Relaxed structures from a DFT study of these cases:
- a 2-atom Mo cluster on bare monoclinic HfO2(-111)
- a single Mo adatom on bare monoclinic HfO2(-111)
- a 3-atom Mo cluster on bare monoclinic HfO2(-111)
- a 4-atom Mo cluster on bare monoclinic HfO2(-111)
- a 5-atom Mo cluster on bare monoclinic HfO2(-111)
- a 6-atom Mo cluster on bare monoclinic HfO2(-111)

They can include metastable forms and reference structures, such as a clean host or a free molecule. Learned potentials proposed many of the starting structures, and made any amorphous part.

A slab (Hf36Mo4O72), relaxed in r2SCAN+rVV10 with the first 36 atoms held:
112
Lattice="11.8704 0 0 -4.9449 11.0328 0 0 0 27.3" pbc="T T F"
O 7.924 3.174 2
O 2.319 6.852 2
O -3.286 10.529 2
O 10.59 0.416 2.448
O 4.985 4.093 2.448
O -0.62 7.771 2.448
O 4.385 0.5 2.553
O -1.22 4.177 2.553
O 5.045 7.855 2.553
O 8.164 0.628 2.949
Hf 9.442 2.306 2.904
O 2.559 4.306 2.949
Hf 3.837 5.984 2.904
O -3.046 7.983 2.949
Hf -1.768 9.662 2.904
O 1.771 1.988 3.136
O 8.036 5.665 3.136
O 2.431 9.343 3.136
Hf 3.79 2.556 3.16
Hf -1.815 6.234 3.16
Hf 4.451 9.911 3.16
Hf 6.25 0.095 3.445
Hf 0.579 0.316 3.425
Hf 0.645 3.772 3.445
Hf 6.844 3.994 3.425
Hf 6.91 7.45 3.445
Hf 1.239 7.671 3.425
O 5.826 2.098 3.943
O 0.221 5.776 3.943
O 6.486 9.454 3.943
O -0.571 2.208 4.154
O 5.695 5.886 4.154
O 0.09 9.564 4.154
O 8.513 3.06 4.492
O 2.908 6.738 4.492
O -2.697 10.416 4.492
O 3.725 2.897 5.124
O -1.876 6.563 5.132
O 4.398 10.241 5.134
O 6.635 0.18 5.499
O 1.03 3.838 5.498
O 7.3 7.538 5.497
O 0.226 0.255 5.731
O 6.499 3.946 5.739
O 0.878 7.623 5.726
Hf 5.474 2.033 6.022
Hf -0.095 5.696 6.045
Hf 6.142 9.368 6.036
O 4.216 0.418 6.203
O -1.375 4.096 6.237
O 4.867 7.79 6.219
Hf -0.292 2.234 6.266
Hf 5.988 5.932 6.291
Hf 0.369 9.591 6.274
Hf 8.542 3.529 6.493
Hf 2.908 7.191 6.508
Hf -2.666 10.876 6.479
O 9.634 1.661 6.559
O 4.061 5.363 6.574
O -1.58 9.026 6.574
Hf 8.366 0.072 6.735
Hf 2.769 3.802 6.766
Hf -2.842 7.417 6.751
O 1.744 1.826 7.044
O 2.406 9.196 7.041
O 8.059 5.491 7.06
O 1.634 5.606 7.247
O 7.221 1.93 7.281
O -3.988 9.277 7.296
O 4.485 2.861 7.597
O -1.097 6.585 7.624
O 5.189 10.243 7.656
O -0.314 2.592 8.322
O 6.162 6.521 8.255
O 0.369 10.009 8.313
O 8.838 3.564 8.637
O 3.181 7.309 8.647
O -2.382 10.957 8.629
O 8.029 0.004 8.819
O 2.389 3.627 8.837
O -3.164 7.35 8.871
Hf 1.431 1.718 9.217
Hf 7.621 1.983 9.33
Hf 7.651 5.442 9.348
Hf 2.059 9.108 9.323
Hf -3.598 9.36 9.341
O 4.268 5.21 9.549
Hf 4.496 3.132 9.593
Hf 2.066 5.659 9.56
Hf -1.134 6.866 9.593
Hf 5.132 10.626 9.617
O 0.23 0.13 9.685
O 6.539 3.73 9.715
O 0.027 5.105 9.658
O 0.844 7.454 9.662
O 5.679 1.402 9.78
Hf 4.998 7.305 9.763
Hf -1.193 3.483 9.868
O 6.387 8.856 9.907
Hf -0.521 10.756 9.921
O -1.75 8.975 10.247
O 9.486 1.596 10.251
O 3.927 9.126 10.311
O -2.37 5.344 10.351
O 3.163 1.688 10.456
O 0.451 2.691 10.828
O 6.41 6.153 10.85
O 0.998 9.915 10.808
Mo 2.268 3.544 11.635
Mo 4.604 5.291 11.608
Mo 2.749 6.313 12.225
Mo 2.916 4.28 13.512

A slab (Hf36Mo4O72), relaxed in r2SCAN+rVV10 with the first 36 atoms held:
112
Lattice="11.8704 0 0 -4.9449 11.0328 0 0 0 27.3" pbc="T T F"
O 7.924 3.174 2
O 2.319 6.852 2
O -3.286 10.529 2
O 10.59 0.416 2.448
O 4.985 4.093 2.448
O -0.62 7.771 2.448
O 4.385 0.5 2.553
O -1.22 4.177 2.553
O 5.045 7.855 2.553
O 8.164 0.628 2.949
Hf 9.442 2.306 2.904
O 2.559 4.306 2.949
Hf 3.837 5.984 2.904
O -3.046 7.983 2.949
Hf -1.768 9.662 2.904
O 1.771 1.988 3.136
O 8.036 5.665 3.136
O 2.431 9.343 3.136
Hf 3.79 2.556 3.16
Hf -1.815 6.234 3.16
Hf 4.451 9.911 3.16
Hf 6.25 0.095 3.445
Hf 0.579 0.316 3.425
Hf 0.645 3.772 3.445
Hf 6.844 3.994 3.425
Hf 6.91 7.45 3.445
Hf 1.239 7.671 3.425
O 5.826 2.098 3.943
O 0.221 5.776 3.943
O 6.486 9.454 3.943
O -0.571 2.208 4.154
O 5.695 5.886 4.154
O 0.09 9.564 4.154
O 8.513 3.06 4.492
O 2.908 6.738 4.492
O -2.697 10.416 4.492
O 3.744 2.893 5.133
O -1.872 6.588 5.135
O 4.397 10.271 5.123
O 6.644 0.183 5.503
O 1.034 3.859 5.491
O 7.299 7.527 5.502
O 0.222 0.275 5.727
O 6.499 3.945 5.738
O 0.889 7.62 5.739
Hf 5.493 2.013 6.037
Hf -0.128 5.707 6.019
Hf 6.154 9.384 6.053
O 4.224 0.429 6.202
O -1.4 4.112 6.17
O 4.875 7.774 6.172
Hf -0.292 2.243 6.268
Hf 5.986 5.924 6.268
Hf 0.377 9.604 6.291
Hf 8.536 3.551 6.492
Hf 2.939 7.219 6.487
Hf -2.679 10.875 6.497
O 9.649 1.681 6.614
O 4.041 5.344 6.574
O -1.562 9.032 6.583
Hf 2.776 3.761 6.722
Hf 8.394 0.064 6.751
Hf -2.855 7.472 6.772
O 1.764 1.84 7.031
O 2.425 9.193 7.049
O 8.03 5.532 7.068
O 7.224 1.924 7.293
O 1.611 5.583 7.277
O -3.988 9.305 7.259
O -1.092 6.55 7.637
O 5.117 10.163 7.632
O 4.521 2.879 7.656
O -0.205 2.823 8.261
O 6.001 6.398 8.283
O 0.388 10.013 8.314
O 8.83 3.584 8.609
O 3.222 7.215 8.593
O -2.299 11.025 8.616
O 2.457 3.664 8.835
O 8.025 0.013 8.878
O -3.153 7.419 8.876
Hf 1.474 1.793 9.241
O 0.059 0.258 9.305
Hf 7.614 2.024 9.336
Hf 2.01 5.67 9.316
Hf 2.053 9.107 9.327
Hf 7.68 5.524 9.353
Hf -3.529 9.487 9.462
Hf 4.502 3.269 9.621
O 6.5 3.828 9.639
Hf -1.112 6.862 9.591
O 0.906 7.432 9.662
Hf 5.036 10.505 9.671
Hf -1.234 3.512 9.805
O 6.349 8.806 9.847
O 5.69 1.511 9.854
O 0.112 5.124 9.853
Hf 5.043 7.133 9.858
Hf -0.472 10.847 9.964
O 3.879 5.277 10.228
O -1.517 8.857 10.209
O 9.473 1.684 10.271
O -2.33 5.351 10.317
O 3.89 8.933 10.34
O 3.272 1.817 10.543
O 0.282 2.597 10.797
O 6.591 6.32 10.798
O 1.081 9.975 10.792
Mo -0.041 0.579 11.459
Mo 2.253 0.474 11.903
Mo 7.308 9.379 11.889
Mo -2.181 9.374 12.16

A slab (Hf36Mo4O72), relaxed in r2SCAN+rVV10 with the first 36 atoms held:
112
Lattice="11.8704 0 0 -4.9449 11.0328 0 0 0 27.3" pbc="T T F"
O 7.924 3.174 2
O 2.319 6.852 2
O -3.286 10.529 2
O 10.59 0.416 2.448
O 4.985 4.093 2.448
O -0.62 7.771 2.448
O 4.385 0.5 2.553
O -1.22 4.177 2.553
O 5.045 7.855 2.553
O 8.164 0.628 2.949
Hf 9.442 2.306 2.904
O 2.559 4.306 2.949
Hf 3.837 5.984 2.904
O -3.046 7.983 2.949
Hf -1.768 9.662 2.904
O 1.771 1.988 3.136
O 8.036 5.665 3.136
O 2.431 9.343 3.136
Hf 3.79 2.556 3.16
Hf -1.815 6.234 3.16
Hf 4.451 9.911 3.16
Hf 6.25 0.095 3.445
Hf 0.579 0.316 3.425
Hf 0.645 3.772 3.445
Hf 6.844 3.994 3.425
Hf 6.91 7.45 3.445
Hf 1.239 7.671 3.425
O 5.826 2.098 3.943
O 0.221 5.776 3.943
O 6.486 9.454 3.943
O -0.571 2.208 4.154
O 5.695 5.886 4.154
O 0.09 9.564 4.154
O 8.513 3.06 4.492
O 2.908 6.738 4.492
O -2.697 10.416 4.492
O 3.71 2.876 5.111
O -1.875 6.548 5.138
O 4.407 10.248 5.134
O 6.629 0.142 5.499
O 1.016 3.863 5.487
O 7.306 7.536 5.507
O 0.233 0.259 5.733
O 6.496 3.957 5.718
O 0.892 7.617 5.733
Hf 5.486 2.023 6.048
Hf -0.124 5.699 6.031
Hf 6.152 9.383 6.038
O 4.88 7.791 6.18
O 4.227 0.418 6.268
Hf -0.277 2.238 6.291
O -1.372 4.101 6.277
Hf 5.978 5.913 6.27
Hf 0.374 9.585 6.29
Hf 8.536 3.505 6.507
Hf 2.945 7.212 6.472
O -1.594 9.034 6.538
Hf -2.673 10.899 6.503
O 9.669 1.657 6.557
O 4.028 5.379 6.555
Hf 8.383 0.093 6.736
Hf 2.761 3.757 6.715
Hf -2.832 7.442 6.744
O 1.747 1.846 7.043
O 2.449 9.188 7.044
O 8.044 5.495 7.061
O 7.259 1.922 7.174
O 1.613 5.59 7.28
O -3.979 9.296 7.307
O 4.486 3.005 7.53
O -1.061 6.613 7.642
O 5.204 10.23 7.665
O 6.035 6.446 8.275
O 0.35 9.776 8.336
O -0.309 2.597 8.358
O 3.207 7.242 8.606
O 8.803 3.495 8.672
O -2.384 10.98 8.686
O 2.391 3.629 8.849
O -3.176 7.352 8.833
O 3.109 10.994 8.82
O 5.491 1.341 9.109
Hf 7.731 5.432 9.279
Hf 1.98 5.669 9.321
Hf 2.13 9.049 9.252
Hf 1.342 1.788 9.405
Hf 7.463 1.925 9.37
O 6.387 3.84 9.448
Hf -3.593 9.353 9.358
Hf 4.403 3.244 9.546
Hf -1.12 6.914 9.612
Hf 5.129 10.515 9.645
O 0.215 0.081 9.718
O 0.064 5.112 9.762
O 0.925 7.431 9.787
Hf -1.255 3.476 9.927
Hf 5.098 7.085 9.884
O 6.392 8.771 9.902
Hf -0.54 10.839 9.852
O 3.852 5.286 10.165
O -1.732 8.941 10.234
O -2.322 5.393 10.301
O 3.949 8.969 10.32
O 9.505 1.511 10.373
O 3.344 1.702 10.54
O 0.307 2.619 10.834
O 6.574 6.085 10.792
O 1.137 10 10.796
Mo 6.605 3.313 11.625
Mo 6.524 0.544 12.018
Mo 8.371 1.899 12.155
Mo 4.781 1.974 12.234

A slab (Hf36Mo4O72, net moment 2 μB), relaxed in r2SCAN+rVV10 with the first 36 atoms held:
112
Lattice="11.8704 0 0 -4.9449 11.0328 0 0 0 27.3" pbc="T T F"
O 7.924 3.174 2
O 2.319 6.852 2
O -3.286 10.529 2
O 10.59 0.416 2.448
O 4.985 4.093 2.448
O -0.62 7.771 2.448
O 4.385 0.5 2.553
O -1.22 4.177 2.553
O 5.045 7.855 2.553
O 8.164 0.628 2.949
Hf 9.442 2.306 2.904
O 2.559 4.306 2.949
Hf 3.837 5.984 2.904
O -3.046 7.983 2.949
Hf -1.768 9.662 2.904
O 1.771 1.988 3.136
O 8.036 5.665 3.136
O 2.431 9.343 3.136
Hf 3.79 2.556 3.16
Hf -1.815 6.234 3.16
Hf 4.451 9.911 3.16
Hf 6.25 0.095 3.445
Hf 0.579 0.316 3.425
Hf 0.645 3.772 3.445
Hf 6.844 3.994 3.425
Hf 6.91 7.45 3.445
Hf 1.239 7.671 3.425
O 5.826 2.098 3.943
O 0.221 5.776 3.943
O 6.486 9.454 3.943
O -0.571 2.208 4.154
O 5.695 5.886 4.154
O 0.09 9.564 4.154
O 8.513 3.06 4.492
O 2.908 6.738 4.492
O -2.697 10.416 4.492
O 3.744 2.885 5.128
O -1.871 6.577 5.133
O 4.384 10.255 5.134
O 6.647 0.184 5.506
O 1.032 3.855 5.492
O 7.29 7.503 5.5
O 0.222 0.279 5.725
O 6.506 3.944 5.734
O 0.888 7.626 5.735
Hf 5.502 2.014 6.032
Hf -0.126 5.705 6.03
Hf 6.132 9.392 6.064
O 4.22 0.435 6.2
O -1.393 4.11 6.181
O 4.876 7.777 6.227
Hf -0.294 2.241 6.268
Hf 5.982 5.916 6.273
Hf 0.38 9.613 6.29
Hf 8.543 3.542 6.5
O 4.024 5.352 6.535
Hf 2.923 7.223 6.488
Hf -2.676 10.87 6.478
O 9.647 1.686 6.597
O -1.553 9.023 6.579
Hf 2.779 3.773 6.709
Hf -2.84 7.448 6.745
Hf 8.405 0.062 6.787
O 1.771 1.833 7.027
O 8.027 5.521 7.088
O 2.402 9.2 7.075
O -3.973 9.282 7.202
O 7.23 1.926 7.3
O 1.598 5.588 7.27
O 4.543 2.918 7.635
O -1.081 6.543 7.657
O 5.146 10.226 7.658
O -0.223 2.774 8.286
O 5.958 6.271 8.312
O 0.362 10.086 8.314
O 8.848 3.586 8.627
O 3.194 7.187 8.577
O -2.342 10.946 8.615
O 2.438 3.686 8.801
O -3.146 7.375 8.842
O 8.035 0.013 8.905
Hf 1.503 1.773 9.213
Hf 7.621 2.029 9.346
Hf 1.976 5.656 9.322
Hf 7.698 5.481 9.352
Hf 2.001 9.148 9.356
Hf -3.569 9.393 9.364
O 0.139 0.155 9.451
Hf 4.5 3.267 9.597
Hf -1.129 6.854 9.633
O 0.878 7.437 9.649
O 6.302 8.751 9.639
O 6.524 3.836 9.734
O 5.705 1.512 9.838
Hf 4.948 7.112 9.809
Hf 5.064 10.543 9.775
Hf -1.184 3.411 9.886
O 0.108 5.092 9.916
Hf -0.539 10.9 9.931
O 3.852 5.286 10.236
O 9.457 1.664 10.259
O 3.299 1.773 10.279
O -2.337 5.328 10.34
O -1.575 8.873 10.306
O 3.852 8.927 10.273
O 0.354 2.397 10.803
O 6.614 6.437 10.835
O 0.996 10.007 10.801
Mo 0.591 0.262 11.636
Mo 6.994 8.456 11.704
Mo -2.83 9.415 11.978
Mo 6.048 10.239 12.872

A slab (Hf36Mo4O72), relaxed in PBEsol with the first 36 atoms held:
112
Lattice="11.8704 0 0 -4.9449 11.0328 0 0 0 27.3" pbc="T T F"
O 7.924 3.174 2
O 2.319 6.852 2
O -3.286 10.529 2
O 10.59 0.416 2.448
O 4.985 4.093 2.448
O -0.62 7.771 2.448
O 4.385 0.5 2.553
O -1.22 4.177 2.553
O 5.045 7.855 2.553
O 8.164 0.628 2.949
Hf 9.442 2.306 2.904
O 2.559 4.306 2.949
Hf 3.837 5.984 2.904
O -3.046 7.983 2.949
Hf -1.768 9.662 2.904
O 1.771 1.988 3.136
O 8.036 5.665 3.136
O 2.431 9.343 3.136
Hf 3.79 2.556 3.16
Hf -1.815 6.234 3.16
Hf 4.451 9.911 3.16
Hf 6.25 0.095 3.445
Hf 0.579 0.316 3.425
Hf 0.645 3.772 3.445
Hf 6.844 3.994 3.425
Hf 6.91 7.45 3.445
Hf 1.239 7.671 3.425
O 5.826 2.098 3.943
O 0.221 5.776 3.943
O 6.486 9.454 3.943
O -0.571 2.208 4.154
O 5.695 5.886 4.154
O 0.09 9.564 4.154
O 8.513 3.06 4.492
O 2.908 6.738 4.492
O -2.697 10.416 4.492
O 3.742 2.89 5.132
O -1.874 6.584 5.135
O 4.396 10.266 5.123
O 6.642 0.182 5.502
O 1.03 3.86 5.49
O 7.297 7.528 5.5
O 0.222 0.273 5.723
O 6.499 3.942 5.734
O 0.89 7.617 5.736
Hf 5.489 2.007 6.031
Hf -0.132 5.702 6.014
Hf 6.15 9.379 6.046
O 4.221 0.425 6.199
O -1.403 4.108 6.174
O 4.87 7.771 6.171
Hf -0.291 2.243 6.265
Hf 5.987 5.925 6.265
Hf 0.378 9.604 6.29
Hf 8.53 3.546 6.491
Hf 2.934 7.215 6.488
Hf -2.687 10.871 6.495
O 9.648 1.68 6.611
O 4.042 5.343 6.576
O -1.564 9.03 6.576
Hf 2.776 3.761 6.725
Hf 8.394 0.064 6.754
Hf -2.856 7.474 6.776
O 1.758 1.839 7.029
O 2.419 9.191 7.05
O 8.024 5.53 7.068
O 7.223 1.919 7.29
O 1.612 5.578 7.275
O -3.991 9.301 7.258
O 4.518 2.877 7.65
O -1.093 6.553 7.631
O 5.117 10.163 7.628
O -0.21 2.815 8.261
O 6.002 6.412 8.279
O 0.379 10.003 8.315
O 8.822 3.582 8.609
O 3.216 7.213 8.595
O -2.298 11.025 8.606
O 2.455 3.658 8.834
O 8.018 0.008 8.875
O -3.154 7.419 8.876
Hf 1.474 1.787 9.236
O 0.051 0.25 9.298
Hf 7.612 2.022 9.331
Hf 7.676 5.517 9.343
Hf 2.01 5.667 9.312
Hf 2.047 9.098 9.322
Hf -3.525 9.491 9.461
Hf 4.498 3.261 9.615
O 6.494 3.822 9.628
Hf -1.116 6.855 9.585
O 0.902 7.424 9.668
Hf 5.026 10.5 9.666
Hf -1.237 3.507 9.802
O 5.69 1.511 9.864
O 0.109 5.119 9.852
Hf 5.043 7.125 9.858
O 6.353 8.804 9.879
Hf -0.47 10.844 9.965
O 3.877 5.27 10.219
O -1.522 8.852 10.215
O 9.468 1.677 10.263
O -2.331 5.345 10.306
O 3.89 8.927 10.334
O 3.273 1.81 10.548
O 0.278 2.595 10.797
O 6.582 6.296 10.791
O 1.079 9.967 10.79
Mo -0.041 0.587 11.419
Mo 2.25 0.474 11.873
Mo 7.294 9.4 11.876
Mo -2.203 9.373 12.132

A slab (Hf36Mo4O72), relaxed in rev-vdW-DF2 with the first 36 atoms held:
112
Lattice="11.8704 0 0 -4.9449 11.0328 0 0 0 27.3" pbc="T T F"
O 7.924 3.174 2
O 2.319 6.852 2
O -3.286 10.529 2
O 10.59 0.416 2.448
O 4.985 4.093 2.448
O -0.62 7.771 2.448
O 4.385 0.5 2.553
O -1.22 4.177 2.553
O 5.045 7.855 2.553
O 8.164 0.628 2.949
Hf 9.442 2.306 2.904
O 2.559 4.306 2.949
Hf 3.837 5.984 2.904
O -3.046 7.983 2.949
Hf -1.768 9.662 2.904
O 1.771 1.988 3.136
O 8.036 5.665 3.136
O 2.431 9.343 3.136
Hf 3.79 2.556 3.16
Hf -1.815 6.234 3.16
Hf 4.451 9.911 3.16
Hf 6.25 0.095 3.445
Hf 0.579 0.316 3.425
Hf 0.645 3.772 3.445
Hf 6.844 3.994 3.425
Hf 6.91 7.45 3.445
Hf 1.239 7.671 3.425
O 5.826 2.098 3.943
O 0.221 5.776 3.943
O 6.486 9.454 3.943
O -0.571 2.208 4.154
O 5.695 5.886 4.154
O 0.09 9.564 4.154
O 8.513 3.06 4.492
O 2.908 6.738 4.492
O -2.697 10.416 4.492
O 3.738 2.89 5.147
O -1.878 6.586 5.15
O 4.392 10.269 5.137
O 6.646 0.184 5.516
O 1.037 3.861 5.504
O 7.302 7.53 5.516
O 0.22 0.271 5.745
O 6.496 3.941 5.754
O 0.886 7.615 5.756
Hf -0.132 5.705 6.034
Hf 5.49 2.011 6.052
Hf 6.151 9.382 6.069
O 4.218 0.425 6.226
O -1.404 4.107 6.192
O 4.869 7.771 6.191
Hf -0.29 2.244 6.29
Hf 5.987 5.925 6.29
Hf 0.378 9.604 6.314
Hf 8.528 3.541 6.513
Hf 2.931 7.21 6.508
Hf -2.688 10.866 6.519
O 9.647 1.676 6.632
O 4.039 5.339 6.594
O -1.565 9.025 6.599
Hf 8.393 0.056 6.781
Hf 2.775 3.752 6.754
Hf -2.858 7.465 6.805
O 1.757 1.835 7.064
O 8.025 5.528 7.098
O 2.419 9.188 7.077
O 7.216 1.914 7.328
O 1.603 5.572 7.314
O -3.996 9.297 7.301
O 4.523 2.871 7.693
O -1.092 6.541 7.675
O 5.118 10.156 7.668
O -0.22 2.804 8.305
O 5.991 6.391 8.324
O 0.374 9.997 8.356
O 8.828 3.579 8.644
O 3.219 7.211 8.629
O -2.303 11.021 8.655
O 8.016 0.002 8.919
O 2.454 3.652 8.879
O -3.158 7.411 8.923
Hf 1.469 1.781 9.293
O 0.05 0.243 9.366
Hf 7.608 2.016 9.383
Hf 7.674 5.515 9.402
Hf 2.006 5.662 9.364
Hf 2.044 9.098 9.376
Hf -3.533 9.48 9.522
Hf -1.118 6.848 9.641
Hf 4.494 3.257 9.673
O 6.493 3.819 9.694
O 0.9 7.421 9.728
Hf 5.024 10.493 9.723
O 5.685 1.5 9.912
Hf -1.244 3.496 9.865
O 0.108 5.108 9.908
Hf 5.034 7.119 9.917
O 6.345 8.795 9.909
Hf -0.482 10.836 10.023
O 9.457 1.674 10.337
O 3.868 5.268 10.295
O -1.526 8.846 10.275
O -2.339 5.337 10.385
O 3.881 8.919 10.411
O 3.265 1.807 10.617
O 0.282 2.584 10.863
O 6.588 6.305 10.862
O 1.08 9.966 10.856
Mo -0.048 0.564 11.52
Mo 2.258 0.458 11.973
Mo 7.294 9.365 11.969
Mo -2.192 9.346 12.232

A slab (Hf36Mo4O72, net moment 2 μB), relaxed in PBEsol with the first 36 atoms held:
112
Lattice="11.8704 0 0 -4.9449 11.0328 0 0 0 27.3" pbc="T T F"
O 7.924 3.174 2
O 2.319 6.852 2
O -3.286 10.529 2
O 10.59 0.416 2.448
O 4.985 4.093 2.448
O -0.62 7.771 2.448
O 4.385 0.5 2.553
O -1.22 4.177 2.553
O 5.045 7.855 2.553
O 8.164 0.628 2.949
Hf 9.442 2.306 2.904
O 2.559 4.306 2.949
Hf 3.837 5.984 2.904
O -3.046 7.983 2.949
Hf -1.768 9.662 2.904
O 1.771 1.988 3.136
O 8.036 5.665 3.136
O 2.431 9.343 3.136
Hf 3.79 2.556 3.16
Hf -1.815 6.234 3.16
Hf 4.451 9.911 3.16
Hf 6.25 0.095 3.445
Hf 0.579 0.316 3.425
Hf 0.645 3.772 3.445
Hf 6.844 3.994 3.425
Hf 6.91 7.45 3.445
Hf 1.239 7.671 3.425
O 5.826 2.098 3.943
O 0.221 5.776 3.943
O 6.486 9.454 3.943
O -0.571 2.208 4.154
O 5.695 5.886 4.154
O 0.09 9.564 4.154
O 8.513 3.06 4.492
O 2.908 6.738 4.492
O -2.697 10.416 4.492
O 3.743 2.883 5.128
O -1.872 6.571 5.133
O 4.382 10.252 5.132
O 6.644 0.186 5.504
O 1.03 3.857 5.491
O 7.287 7.502 5.5
O 0.222 0.278 5.72
O 6.507 3.943 5.731
O 0.888 7.624 5.732
Hf 5.499 2.01 6.025
Hf -0.128 5.7 6.025
Hf 6.127 9.386 6.056
O 4.218 0.432 6.197
O -1.396 4.106 6.181
O 4.872 7.773 6.226
Hf -0.292 2.243 6.266
Hf 5.984 5.917 6.274
Hf 0.382 9.614 6.289
Hf 8.538 3.537 6.498
O 4.023 5.353 6.537
Hf 2.917 7.219 6.489
Hf -2.681 10.868 6.474
O 9.647 1.687 6.598
O -1.552 9.023 6.576
Hf 2.779 3.774 6.712
Hf -2.837 7.449 6.744
Hf 8.404 0.063 6.787
O 1.767 1.833 7.024
O 8.023 5.518 7.092
O 2.397 9.199 7.073
O -3.972 9.279 7.191
O 7.23 1.924 7.297
O 1.599 5.584 7.27
O 4.542 2.917 7.629
O 5.142 10.226 7.649
O -1.08 6.542 7.653
O -0.221 2.776 8.286
O 5.954 6.267 8.314
O 0.354 10.082 8.315
O 8.845 3.584 8.629
O 3.184 7.189 8.582
O -2.339 10.948 8.606
O 2.436 3.68 8.802
O -3.141 7.373 8.836
O 8.029 0.01 8.9
Hf 1.508 1.763 9.21
Hf 7.62 2.028 9.342
Hf 7.697 5.476 9.343
Hf 1.975 5.653 9.32
Hf -3.573 9.394 9.342
O 0.129 0.147 9.421
Hf 1.99 9.143 9.352
Hf 4.5 3.265 9.588
Hf -1.134 6.845 9.63
O 6.296 8.74 9.602
O 6.523 3.833 9.734
O 0.869 7.43 9.653
O 5.706 1.514 9.846
Hf 4.941 7.111 9.812
Hf 5.056 10.537 9.763
Hf -1.184 3.401 9.881
O 0.108 5.086 9.928
Hf -0.545 10.902 9.933
O 3.849 5.281 10.232
O 9.454 1.656 10.252
O 3.303 1.772 10.277
O -2.336 5.319 10.328
O -1.589 8.876 10.327
O 3.85 8.93 10.266
O 0.345 2.366 10.806
O 6.62 6.44 10.837
O 0.989 10 10.797
Mo 0.577 0.247 11.571
Mo 6.985 8.443 11.636
Mo -2.845 9.415 11.949
Mo 6.046 10.207 12.814

A slab (Hf36Mo4O72, net moment 2 μB), relaxed in rev-vdW-DF2 with the first 36 atoms held:
112
Lattice="11.8704 0 0 -4.9449 11.0328 0 0 0 27.3" pbc="T T F"
O 7.924 3.174 2
O 2.319 6.852 2
O -3.286 10.529 2
O 10.59 0.416 2.448
O 4.985 4.093 2.448
O -0.62 7.771 2.448
O 4.385 0.5 2.553
O -1.22 4.177 2.553
O 5.045 7.855 2.553
O 8.164 0.628 2.949
Hf 9.442 2.306 2.904
O 2.559 4.306 2.949
Hf 3.837 5.984 2.904
O -3.046 7.983 2.949
Hf -1.768 9.662 2.904
O 1.771 1.988 3.136
O 8.036 5.665 3.136
O 2.431 9.343 3.136
Hf 3.79 2.556 3.16
Hf -1.815 6.234 3.16
Hf 4.451 9.911 3.16
Hf 6.25 0.095 3.445
Hf 0.579 0.316 3.425
Hf 0.645 3.772 3.445
Hf 6.844 3.994 3.425
Hf 6.91 7.45 3.445
Hf 1.239 7.671 3.425
O 5.826 2.098 3.943
O 0.221 5.776 3.943
O 6.486 9.454 3.943
O -0.571 2.208 4.154
O 5.695 5.886 4.154
O 0.09 9.564 4.154
O 8.513 3.06 4.492
O 2.908 6.738 4.492
O -2.697 10.416 4.492
O 3.739 2.883 5.143
O -1.876 6.575 5.148
O 4.379 10.254 5.147
O 6.649 0.186 5.518
O 1.035 3.857 5.505
O 7.292 7.505 5.514
O 0.22 0.275 5.741
O 6.503 3.941 5.751
O 0.884 7.622 5.752
Hf 5.499 2.012 6.047
Hf -0.127 5.704 6.045
Hf 6.128 9.389 6.079
O 4.215 0.431 6.222
O -1.398 4.106 6.2
O 4.871 7.772 6.245
Hf -0.292 2.244 6.29
Hf 5.983 5.917 6.297
Hf 0.383 9.614 6.316
Hf 8.536 3.532 6.52
Hf 2.916 7.214 6.51
Hf -2.684 10.861 6.497
O 9.646 1.682 6.618
O 4.022 5.348 6.554
O -1.554 9.017 6.599
Hf 2.777 3.766 6.74
Hf 8.402 0.054 6.815
Hf -2.841 7.44 6.775
O 1.766 1.829 7.057
O 8.023 5.515 7.118
O 2.398 9.195 7.103
O -3.979 9.274 7.24
O 7.222 1.918 7.336
O 1.592 5.58 7.308
O 4.546 2.91 7.673
O -1.079 6.531 7.695
O 5.145 10.215 7.691
O -0.233 2.767 8.328
O 5.948 6.257 8.355
O 0.35 10.073 8.359
O 3.195 7.185 8.615
O 8.846 3.581 8.664
O -2.342 10.944 8.65
O 2.435 3.676 8.844
O 8.03 0.003 8.947
O -3.149 7.364 8.886
Hf 1.5 1.76 9.258
Hf 7.615 2.023 9.395
Hf 7.694 5.472 9.399
Hf 1.975 5.649 9.372
Hf 1.991 9.143 9.408
Hf -3.578 9.386 9.407
O 0.127 0.146 9.483
Hf 4.493 3.258 9.649
Hf -1.135 6.84 9.684
O 0.87 7.428 9.705
O 6.292 8.737 9.672
O 6.519 3.828 9.8
Hf 5.053 10.536 9.826
O 5.699 1.502 9.898
Hf -1.191 3.398 9.944
Hf 4.94 7.107 9.87
O 0.109 5.078 9.985
Hf -0.555 10.892 9.996
O 9.444 1.654 10.329
O 3.84 5.277 10.308
O 3.843 8.919 10.348
O 3.289 1.767 10.351
O -2.343 5.311 10.406
O -1.585 8.863 10.371
O 0.35 2.372 10.871
O 6.623 6.433 10.903
O 0.992 9.996 10.868
Mo 0.59 0.246 11.67
Mo 7.006 8.438 11.743
Mo -2.81 9.41 12.044
Mo 6.021 10.215 12.896
